Relaxed surfaces of La3Si2 (P4/mbm)

Miller indices refer to the conventional cell with roughly a = 8.0 Å, c = 4.5 Å. A slab's termination, or an adsorbate's site, needn't be the most stable one. Unless it was free, the lattice is the bulk crystal's, which may come from another functional.

A (100) slab (12 La and 8 Si atoms, net moment 2.8 μB), relaxed in r2SCAN:
20
Lattice="4.4707 0 0 0 7.9537 0 0 0 30.375" pbc="T T F"
La 2.235 6.969 7.905
Si 0 0.867 8.699
La 0 3.888 8.952
Si 0 6.921 10.139
La 2.235 1.407 10.777
La 2.235 5.315 11.726
Si 0 3.129 12.266
La 0 7.931 13.314
Si 0 4.79 14.025
La 2.235 2.532 14.551
La 2.235 6.509 15.824
Si 0 0.813 16.35
La 0 3.954 17.061
Si 0 7.106 18.109
La 2.235 1.339 18.649
La 2.235 5.384 19.598
Si 0 2.945 20.236
La 0 7.864 21.423
Si 0 4.844 21.676
La 2.235 2.992 22.47

A (110) slab (12 La and 8 Si atoms, net moment 5 μB), relaxed in r2SCAN:
20
Lattice="4.4707 0 0 0 11.2482 0 0 0 26.8882" pbc="T T F"
La 0 11.114 7.937
La 2.235 2.789 8.758
Si 0 8.674 9.633
La 2.235 6.536 10.401
Si 0 1.603 10.54
Si 0 4.06 10.608
La 2.235 10.431 10.781
Si 0 8.256 11.959
La 2.235 2.814 12.572
La 0 11.212 13.4
La 0 5.588 13.488
La 2.235 8.438 14.316
Si 0 2.632 14.929
La 2.235 4.807 16.107
Si 0 7.227 16.349
Si 0 9.684 16.28
La 2.235 0.912 16.487
Si 0 3.05 17.255
La 2.235 8.414 18.13
La 0 5.49 18.952

A (001) slab (18 La and 12 Si atoms, net moment 2.2 μB), relaxed in r2SCAN with the first 10 atoms held:
30
Lattice="7.9537 0 0 0 7.9537 0 0 0 26.8167" pbc="T T F"
La 0 0 12.291
Si 4.84 0.863 12.291
Si 0.863 3.114 12.291
La 3.977 3.977 12.291
Si 7.091 4.84 12.291
Si 3.114 7.091 12.291
La 2.575 1.402 14.526
La 6.551 2.575 14.526
La 1.402 5.379 14.526
La 5.379 6.551 14.526
La 0 0 7.33
La 3.977 3.977 7.33
Si 4.826 0.849 7.938
Si 0.849 3.128 7.938
Si 7.105 4.826 7.938
Si 3.128 7.105 7.938
La 2.535 1.442 9.966
La 6.511 2.535 9.966
La 1.442 5.419 9.966
La 5.419 6.511 9.966
La 0 0 16.526
La 3.977 3.977 16.526
Si 4.868 0.891 16.812
Si 0.891 3.086 16.812
Si 7.063 4.868 16.812
Si 3.086 7.063 16.812
La 2.55 1.426 18.786
La 6.527 2.55 18.786
La 1.426 5.403 18.786
La 5.403 6.527 18.786

A (201) slab (24 La and 16 Si atoms, net moment 6.9 μB), relaxed in r2SCAN with the first 20 atoms held:
40
Lattice="7.9537 0 0 0 11.967 0 0 0 25.8433" pbc="T T F"
Si 7.091 1.271 10.791
Si 4.84 7.254 10.791
La 5.379 4.079 10.998
La 6.551 10.062 10.998
La 3.977 0.697 11.436
La 0 6.681 11.436
La 1.402 3.299 11.874
La 2.575 9.283 11.874
Si 0.863 0.124 12.081
Si 3.114 6.107 12.081
Si 7.091 4.611 13.763
Si 4.84 10.595 13.763
La 6.551 1.435 13.969
La 5.379 7.419 13.969
La 3.977 4.038 14.407
La 0 10.021 14.407
La 2.575 0.656 14.845
La 1.402 6.64 14.845
Si 0.863 3.464 15.052
Si 3.114 9.448 15.052
Si 5.015 3.821 8.029
Si 6.915 9.804 8.029
La 5.511 0.754 8.14
La 6.419 6.737 8.14
La 0.051 3.277 8.312
La 3.926 9.26 8.312
La 2.689 5.878 8.963
La 1.288 11.862 8.963
Si 3.124 2.72 9.078
Si 0.853 8.704 9.078
Si 4.829 2.015 16.765
Si 7.101 7.998 16.765
La 6.666 4.84 16.88
La 5.265 10.824 16.88
La 7.902 1.458 17.531
La 4.028 7.441 17.531
La 2.443 3.981 17.703
La 1.534 9.965 17.703
Si 2.938 0.914 17.815
Si 1.038 6.897 17.815

A (211) slab (24 La and 16 Si atoms, net moment 6.6 μB), relaxed in r2SCAN with the first 17 atoms held:
40
Lattice="9.124 0 0 -4.3812 11.1362 0 0 0 25.8729" pbc="T T F"
Si -0.162 7.731 10.792
La -3.232 8.704 11.014
La 1.276 1.251 11.094
La 1.403 4.935 11.175
Si -1.667 5.907 11.396
Si 3.991 2.935 11.58
La 0.235 10.905 11.585
La 2.552 8.183 12.486
Si 5.495 2.295 13.392
La 4.87 5.461 13.387
Si -2.353 10.459 13.576
La 8.082 0.295 13.797
La -0.914 3.979 13.878
La -0.787 7.663 13.958
Si 5.267 8.635 14.18
La 2.425 2.497 14.368
Si 1.8 5.663 14.364
La 8.947 0.154 7.851
Si 5.489 8.284 7.99
La -0.995 9.62 8.11
Si 2.021 4.941 8.176
La -0.943 5.911 8.324
La 3.64 2.324 8.542
Si 0.582 3.141 8.749
Si 6.05 0.06 8.842
La 2.311 8.121 8.769
La 4.722 5.676 9.335
La 7.019 2.775 10.471
Si 3.303 10.744 10.586
La 0.339 10.924 15.836
La 2.749 8.267 16.137
Si 3.338 5.047 16.167
Si -0.068 2.084 16.388
La 5.978 2.932 16.373
La -3.01 10.347 16.623
Si 7.539 0.266 16.807
La 6.025 6.68 16.868
Si -0.505 8.221 16.961
La 0.383 5.265 17.078
La 2.497 2.719 17.913

A (310) slab (30 La and 20 Si atoms, net moment 5.7 μB), relaxed in r2SCAN with the first 14 atoms held:
50
Lattice="4.4707 0 0 0 25.1517 0 0 0 27.1246" pbc="T T F"
La 2.235 12.947 11.563
Si 0 5.197 11.759
Si 0 7.379 12.85
La 2.235 24.781 13.046
La 2.235 20.637 13.192
Si 0 18.318 13.396
La 0 2.515 13.562
La 0 15.091 13.562
Si 0 11.864 13.729
La 2.235 9.545 13.933
La 2.235 5.401 14.078
Si 0 22.803 14.274
Si 0 24.985 15.366
La 2.235 17.235 15.561
La 2.235 14.583 8.11
La 2.235 10.439 8.19
Si 0 22.556 8.225
La 0 17.659 8.429
La 0 5.123 8.456
Si 0 8.363 8.64
La 2.235 24.873 8.619
Si 0 2.047 8.926
La 2.235 20.668 9.056
Si 0 12.695 9.201
Si 0 14.942 10.251
La 2.235 7.125 10.518
La 2.235 3.079 10.739
Si 0 0.673 10.874
La 0 10.094 11.115
Si 0 19.354 11.148
La 0 22.723 11.096
La 2.235 17.08 11.356
La 2.235 13.102 15.768
La 0 7.459 16.029
Si 0 10.828 15.977
La 0 20.088 16.01
Si 0 4.357 16.251
La 2.235 1.952 16.385
La 2.235 23.057 16.606
Si 0 15.24 16.873
Si 0 17.488 17.924
La 2.235 9.514 18.068
Si 0 2.983 18.198
La 2.235 5.309 18.506
Si 0 21.819 18.484
La 0 12.523 18.696
La 0 25.059 18.669
Si 0 7.626 18.9
La 2.235 19.743 18.934
La 2.235 15.599 19.014

A (301) slab (30 La and 20 Si atoms, net moment 3.8 μB), relaxed in r2SCAN with the first 20 atoms held:
50
Lattice="7.9537 0 0 0 15.5931 0 0 0 27.3859" pbc="T T F"
Si 3.114 14.941 11.584
La 1.402 12.146 11.917
La 6.551 6.87 12.049
La 3.977 9.508 11.983
Si 4.84 4.074 12.381
Si 0.863 9.068 12.725
La 0 3.634 13.123
La 2.575 6.272 13.057
La 5.379 0.996 13.189
Si 7.091 13.793 13.521
Si 3.114 3.194 13.865
La 1.402 0.398 14.197
La 6.551 10.715 14.329
La 3.977 13.353 14.263
Si 4.84 7.919 14.661
Si 0.863 12.913 15.005
La 2.575 10.117 15.337
La 0 7.479 15.403
La 5.379 4.841 15.469
Si 7.091 2.045 15.801
Si 5.032 11.703 8.294
La 0.002 11.661 8.506
La 3.204 14.088 8.584
La 5.574 8.799 8.701
Si 6.947 6.021 9.179
Si 3.024 11.017 9.352
La 3.901 5.555 9.537
La 1.309 8.257 9.68
La 6.442 3.043 9.869
Si 4.936 0.227 10.271
Si 0.849 5.161 10.459
La 7.952 15.154 10.585
La 2.643 2.383 10.789
La 5.391 12.699 11.142
Si 7.151 9.953 11.171
La 1.414 4.288 16.244
Si 3.174 7.034 16.215
La 6.619 14.604 16.597
La 3.975 1.833 16.801
Si 4.826 11.826 16.927
Si 0.959 1.166 17.115
La 2.465 13.944 17.516
La 5.286 8.73 17.706
La 7.878 11.432 17.849
Si 7.001 5.969 18.034
Si 2.97 10.966 18.207
La 1.597 8.188 18.684
La 7.181 2.899 18.802
La 3.979 5.326 18.88
Si 1.055 5.283 19.092
